Relaxed structures: Pmn21 Cu3AsS4(110) on P42/mnm SnO2(100)

1 cell of Cu3AsS4(110) on 4 of SnO2(100), with [001] along [001]; the film is strained by +5.0% and −2.3% in the plane and −0.6% along its normal. The learned potential PET-MAD placed the film on the substrate, for up to three pairs of terminations. DFT then relaxed up to 6 Å on each side of the interface, with the rest of the substrate held and the rest of the film rigid, and the same atoms of each slab alone.

The interface (10 As, 30 Cu, 64 O, 40 S and 32 Sn atoms), relaxed in r2SCAN+rVV10:
176
Lattice="6.4097 0 0 0 9.5039 0 0 0 57.6" pbc="T T F"
O 3.204 1.725 7.274
O 6.409 1.725 7.274
O 3.204 6.477 7.274
O 6.409 6.477 7.274
Sn 1.601 2.321 8.309
Sn 4.806 2.321 8.309
Sn 1.601 7.073 8.309
Sn 4.806 7.073 8.309
O 0 3.425 9.168
O 3.205 3.425 9.168
O 0 8.177 9.168
O 3.205 8.177 9.168
O 1.601 0.973 9.826
O 4.806 0.973 9.826
O 1.601 5.725 9.826
O 4.806 5.725 9.826
Sn 3.203 0.005 10.71
Sn 6.408 0.005 10.71
Sn 3.203 4.757 10.71
Sn 6.408 4.757 10.71
O 1.601 3.822 11.618
O 4.806 3.822 11.618
O 1.601 8.574 11.618
O 4.806 8.574 11.618
O 0 1.451 12.169
O 3.205 1.451 12.169
O 0 6.203 12.169
O 3.205 6.203 12.169
Sn 1.602 2.376 13.082
Sn 4.807 2.376 13.082
Sn 1.602 7.128 13.082
Sn 4.807 7.128 13.082
O 0 3.3 14.006
O 3.205 3.3 14.006
O 0 8.052 14.006
O 3.205 8.052 14.006
O 1.602 0.923 14.535
O 4.807 0.923 14.535
O 1.602 5.676 14.535
O 4.807 5.676 14.535
Sn 0 0 15.458
Sn 3.205 0 15.458
Sn 0 4.752 15.458
Sn 3.205 4.752 15.458
O 1.602 3.828 16.382
O 4.807 3.828 16.382
O 1.602 8.58 16.382
O 4.807 8.58 16.382
O 0 1.452 16.911
O 3.205 1.452 16.911
O 0 6.204 16.911
O 3.205 6.204 16.911
Sn 1.602 2.376 17.834
Sn 4.807 2.376 17.834
Sn 1.602 7.128 17.834
Sn 4.807 7.128 17.834
O 0 3.3 18.758
O 3.205 3.3 18.758
O 0 8.052 18.758
O 3.205 8.052 18.758
O 1.602 0.923 19.287
O 4.807 0.923 19.287
O 1.602 5.676 19.287
O 4.807 5.676 19.287
Sn 0 0 20.21
Sn 3.205 0 20.21
Sn 0 4.752 20.21
Sn 3.205 4.752 20.21
O 1.597 3.827 21.092
O 4.814 3.831 21.108
O 1.604 8.578 21.155
O 4.808 8.576 21.154
O 3.221 1.453 21.636
O 6.401 1.443 21.659
O 0 6.194 21.705
O 3.208 6.192 21.71
Sn 1.604 2.385 22.521
Sn 4.813 2.393 22.56
Sn 1.603 7.123 22.624
Sn 4.813 7.131 22.625
O 3.196 3.372 23.349
O 0.017 3.339 23.458
O 0.009 8.098 23.543
O 3.207 8.074 23.572
O 1.649 1.038 24.023
O 4.787 1.04 24.097
O 1.595 5.769 24.168
O 4.812 5.792 24.18
Sn 0.03 0.081 24.928
Sn 3.217 4.637 24.895
Sn 3.211 9.495 25.02
Sn 6.391 4.637 25.051
O 4.736 3.745 25.817
O 1.683 3.908 25.958
O 4.893 8.956 26.078
O 1.57 9.143 26.125
S 6.294 5.825 27.365
Cu 2.042 5.363 27.576
S 3.052 7.331 27.722
Cu 5.218 7.761 27.695
S 6.158 2.088 28.261
As 5.367 4.126 28.694
Cu 1.84 2.069 28.855
S 3.107 3.904 28.873
As 2.181 8.119 29.578
S 6.297 8.266 29.602
S 3.086 0.642 29.971
Cu 5.395 0.797 29.968
Cu 2.067 4.758 30.701
S 6.19 4.756 30.726
Cu 5.337 6.846 31.146
S 3.01 6.798 31.178
Cu 2.139 1.342 31.982
S 6.241 1.398 32.015
S 3.005 3.45 32.364
Cu 5.291 3.462 32.388
Cu 2.108 7.511 33.127
S 6.211 7.478 33.184
S 3.094 0.008 33.596
As 5.388 0.028 33.574
S 6.302 4.136 34.325
As 2.184 4.119 34.355
S 3.012 6.171 34.746
Cu 5.312 6.131 34.803
Cu 2.108 0.703 35.527
S 6.222 0.686 35.565
S 3.031 2.762 35.917
Cu 5.354 2.782 35.916
Cu 2.143 6.781 36.798
S 6.239 6.791 36.797
S 3.018 8.872 37.148
Cu 5.317 8.847 37.178
Cu 2.108 3.416 37.915
S 6.211 3.382 37.972
S 3.094 5.417 38.383
As 5.388 5.436 38.361
As 2.184 0.024 39.142
S 6.302 0.041 39.112
S 3.012 2.076 39.534
Cu 5.312 2.036 39.59
Cu 2.108 6.111 40.315
S 6.222 6.095 40.353
S 3.031 8.171 40.705
Cu 5.354 8.19 40.703
Cu 2.143 2.686 41.585
S 6.239 2.696 41.585
S 3.018 4.777 41.936
Cu 5.317 4.752 41.965
Cu 2.108 8.824 42.702
S 6.211 8.791 42.759
As 5.388 1.341 43.148
S 3.094 1.321 43.17
As 2.184 5.432 43.93
S 6.302 5.449 43.9
S 3.012 7.484 44.321
Cu 5.312 7.444 44.377
Cu 2.108 2.016 45.102
S 6.222 1.999 45.14
S 3.043 4.062 45.464
Cu 5.341 4.084 45.471
Cu 2.138 8.122 46.394
S 6.224 8.176 46.353
S 3.008 0.716 46.747
Cu 5.329 0.747 46.879
S 6.29 4.764 47.448
Cu 2.17 4.674 47.46
S 3.119 6.683 47.918
As 5.414 6.782 47.906
Cu 5.074 3.263 48.494
As 2.2 1.405 48.751
S 6.285 1.459 48.87
S 2.988 3.419 49.164
Cu 1.921 7.829 49.369
Cu 5.108 9.275 49.698
S 6.233 7.345 49.879
S 3.001 0.055 50.307

The strained slab of Pmn21 Cu3AsS4(110) alone (10 As, 30 Cu and 40 S atoms), relaxed in r2SCAN+rVV10:
80
Lattice="6.4097 0 0 0 9.5039 0 0 0 38.4" pbc="T T F"
S 6.214 5.451 7.63
S 3.042 7.653 8.08
Cu 1.907 5.721 8.254
Cu 5.152 7.191 8.568
S 6.187 2.1 8.813
S 3.085 4.039 9.066
As 5.415 4.12 9.215
Cu 1.863 2.251 9.491
S 6.33 8.329 10.035
As 2.215 8.217 10.054
S 3.076 0.733 10.516
Cu 5.358 0.834 10.499
Cu 2.109 4.75 11.036
S 6.226 4.811 11.223
S 3.03 6.817 11.604
Cu 5.339 6.914 11.565
Cu 2.13 1.423 12.499
S 6.245 1.435 12.498
S 3.018 3.515 12.797
Cu 5.301 3.502 12.845
Cu 2.112 7.543 13.584
S 6.215 7.51 13.641
As 5.392 0.06 14.03
S 3.097 0.04 14.052
As 2.188 4.151 14.811
S 6.306 4.168 14.781
S 3.015 6.203 15.203
Cu 5.315 6.163 15.259
Cu 2.112 0.735 15.983
S 6.226 0.719 16.022
S 3.035 2.794 16.374
Cu 5.358 2.814 16.372
Cu 2.146 6.814 17.254
S 6.243 6.823 17.254
S 3.021 8.905 17.605
Cu 5.32 8.879 17.634
Cu 2.112 3.448 18.371
S 6.215 3.415 18.428
S 3.097 5.449 18.84
As 5.392 5.468 18.817
As 2.188 0.056 19.599
S 6.306 0.073 19.569
S 3.015 2.108 19.99
Cu 5.315 2.068 20.047
Cu 2.112 6.144 20.771
S 6.226 6.127 20.809
S 3.035 8.203 21.161
Cu 5.358 8.223 21.16
Cu 2.146 2.718 22.041
S 6.243 2.728 22.041
S 3.021 4.809 22.392
Cu 5.32 4.784 22.422
S 6.215 8.823 23.216
Cu 2.112 8.857 23.158
S 3.097 1.353 23.627
As 5.392 1.373 23.605
As 2.188 5.465 24.386
S 6.306 5.481 24.356
S 3.015 7.517 24.777
Cu 5.315 7.477 24.834
Cu 2.112 2.048 25.558
S 6.226 2.032 25.597
S 3.046 4.095 25.92
Cu 5.344 4.117 25.928
S 6.227 8.209 26.809
Cu 2.142 8.154 26.85
S 3.012 0.748 27.203
Cu 5.332 0.779 27.335
Cu 2.174 4.706 27.916
S 6.293 4.796 27.905
S 3.123 6.715 28.374
As 5.417 6.814 28.362
Cu 5.077 3.295 28.951
As 2.204 1.438 29.207
S 6.288 1.491 29.327
S 2.991 3.451 29.62
Cu 1.925 7.861 29.825
Cu 5.111 9.308 30.154
S 6.236 7.377 30.335
S 3.005 0.087 30.763
